Relaxed structures from a DFT study of interstitial Fe in Al2O3 (R-3c)

They can include metastable forms, forms that only their symmetry keeps from distorting, and reference structures, such as a clean host or a free molecule. Many lattices were held, and may come from another functional. Learned potentials proposed many of the starting structures, and made any amorphous part.

A supercell with the defect (76 Al, 1 Fe and 114 O atoms, charge +3, net moment 1 μB), relaxed in HSE06:
191
Lattice="4.7596 10.9917 -4.3321 7.1393 -9.6178 -4.3321 -11.8989 -1.374 -4.3321" pbc="T T T"
Al 0.019 -0.014 -11.051
Al 0.004 -2.757 -10.581
Al 2.384 1.382 -10.585
Al -2.38 1.374 -10.413
O -3.106 -2.867 -9.753
O 4.032 -1.256 -9.754
O 1.463 0.004 -9.753
O 4.042 1.268 -9.76
O 1.655 2.865 -9.752
O -3.114 5.387 -9.752
O -3.107 -5.393 -9.744
O -0.922 -4.126 -9.741
O 1.651 -2.858 -9.746
O -0.719 -1.267 -9.747
O -3.311 -0.012 -9.72
O 6.212 -0.008 -9.744
O -0.714 1.261 -9.72
O -3.115 2.874 -9.719
O -0.923 4.133 -9.746
Al -4.751 -5.481 -8.899
Al 0.001 -5.49 -8.906
Al -2.372 -1.398 -8.909
Al 2.387 -1.373 -8.912
Al 7.128 -1.381 -8.896
Al 4.743 2.748 -8.899
Al -4.784 2.753 -8.909
Al 0.017 2.767 -8.909
Al -2.385 6.876 -8.912
Al -4.725 -8.192 -8.372
Al -2.375 -4.127 -8.416
Al 2.371 -4.107 -8.429
Al 9.545 -0.055 -8.376
Al -4.776 -0.019 -8.419
Al 0.025 -0.005 -8.42
Al 4.755 0.003 -8.422
Al -2.388 4.146 -8.419
Al 2.382 4.129 -8.416
Al -4.76 8.238 -8.422
O -3.864 -9.62 -7.6
O -1.66 -8.356 -7.585
O 0.72 -6.757 -7.584
O -4.017 -6.738 -7.573
O -6.212 -5.501 -7.592
O -1.452 -5.494 -7.575
O 3.332 -5.503 -7.578
O 5.494 -4.263 -7.582
O -4.029 -4.232 -7.582
O 0.738 -4.24 -7.569
O -6.414 -2.638 -7.588
O -1.645 -2.639 -7.576
O 3.117 -2.639 -7.584
O 7.872 -2.629 -7.586
O -3.837 -1.385 -7.582
O 0.93 -1.375 -7.577
O 5.691 -1.37 -7.585
O 10.451 -1.396 -7.574
O -6.415 -0.118 -7.576
O -1.645 -0.126 -7.609
O 3.112 -0.113 -7.588
O 7.879 -0.088 -7.599
O -4.046 1.487 -7.608
O 0.738 1.492 -7.583
O 5.49 1.492 -7.592
O -6.222 2.744 -7.575
O 3.3 2.749 -7.582
O -1.449 2.76 -7.608
O -4.04 4.015 -7.582
O 0.728 4.017 -7.576
O 5.465 4.013 -7.574
O -6.41 5.606 -7.582
O -1.654 5.615 -7.576
O 3.104 5.612 -7.575
O -3.837 6.874 -7.588
O 0.923 6.882 -7.569
O -6.418 8.13 -7.592
O -1.653 8.141 -7.584
O -4.039 9.735 -7.586
O -6.375 -8.352 -7.52
O 10.231 1.455 -7.522
O 8.04 2.779 -7.519
Al -2.38 1.374 -6.915
Al -2.369 -6.863 -6.727
Al -7.137 -6.845 -6.718
Al 2.313 -6.8 -6.741
Al -4.766 -2.756 -6.748
Al 9.519 -2.761 -6.728
Al 0.009 -2.747 -6.744
Al 4.762 -2.723 -6.744
Al -7.143 1.366 -6.743
Al 2.389 1.373 -6.747
Al 7.117 1.364 -6.718
Al -4.763 5.505 -6.747
Al -0.005 5.504 -6.743
Al 4.748 5.502 -6.728
Al -2.403 9.608 -6.744
Al -0.021 -5.48 -6.253
Al -7.151 -1.381 -6.269
Al -2.382 -1.399 -6.278
Al 2.391 -1.38 -6.268
Al 7.144 -1.382 -6.253
Al -9.496 2.758 -6.252
Al -4.778 2.762 -6.277
Al 0.023 2.758 -6.278
Al 2.377 6.845 -6.252
Al -2.38 6.883 -6.268
Al 7.13 6.869 -6.253
Al 2.288 -9.642 -6.25
Al -4.753 -5.488 -6.248
Al 4.785 -5.405 -6.248
Al 4.75 2.749 -6.249
O -3.144 0.109 -5.476
O -0.901 1.343 -5.477
O -3.092 2.667 -5.474
O 4.013 -9.61 -5.438
O 6.309 -8.21 -5.441
O 1.674 -8.11 -5.418
O -0.916 -6.864 -5.412
O 3.947 -6.907 -5.434
O -3.105 -5.606 -5.408
O 1.677 -5.615 -5.412
O 6.42 -5.64 -5.417
O -5.49 -4.011 -5.414
O -0.728 -4.001 -5.411
O 4.027 -4 -5.411
O 6.216 -2.76 -5.428
O -8.068 -2.75 -5.421
O -3.307 -2.743 -5.404
O 1.453 -2.741 -5.411
O -10.24 -1.486 -5.412
O -5.503 -1.506 -5.423
O -0.744 -1.466 -5.399
O 4.035 -1.489 -5.422
O -7.86 0.112 -5.411
O 1.674 0.11 -5.422
O 6.411 0.105 -5.421
O -10.465 1.353 -5.413
O -5.655 1.377 -5.397
O 3.839 1.373 -5.414
O -7.86 2.631 -5.411
O 1.649 2.63 -5.405
O 6.401 2.63 -5.413
O -5.481 4.235 -5.404
O -0.74 4.21 -5.397
O 4.027 4.235 -5.408
O -3.312 5.517 -5.422
O 1.448 5.492 -5.411
O 6.209 5.497 -5.42
O -0.733 6.751 -5.411
O 4.022 6.76 -5.412
O 1.645 8.384 -5.414
O 6.401 8.362 -5.428
O 3.807 9.625 -5.419
Al -2.385 -4.124 -4.574
Al 2.38 -4.107 -4.563
Al -4.794 -0.051 -4.624
Al -9.508 -0.007 -4.564
Al 0.059 -0.006 -4.621
Al 4.757 -0.007 -4.58
Al 2.384 4.119 -4.574
Al -2.406 4.176 -4.621
Al 4.768 8.229 -4.567
Al -2.376 1.371 -4.437
Al 4.756 -8.241 -4.227
Al -4.768 -2.763 -4.097
Al 0 -2.763 -4.101
Al 4.765 -2.745 -4.09
Al -7.151 1.381 -4.1
Al 2.397 1.374 -4.098
Al 0.012 5.503 -4.1
Al 4.753 5.495 -4.084
Al 2.321 -6.863 -4.043
O 3.123 -5.404 -3.265
O 0.926 -4.129 -3.253
O -1.647 -2.869 -3.253
O 3.108 -2.869 -3.253
O 0.703 -1.255 -3.252
O -6.194 0.021 -3.251
O 3.295 -0.006 -3.252
O 0.928 4.13 -3.253
O -4.04 -1.23 -3.247
O -1.567 0.037 -3.231
O 0.706 1.24 -3.246
O -3.93 1.34 -3.223
O -1.633 2.74 -3.226
O 3.098 2.854 -3.236
O 3.107 5.378 -3.243
Al -2.405 -1.465 -2.416
Al 2.401 -1.39 -2.412
Al 0.092 2.772 -2.414
Fe -2.38 1.374 -2.166
Al 0.067 -0.07 -1.924
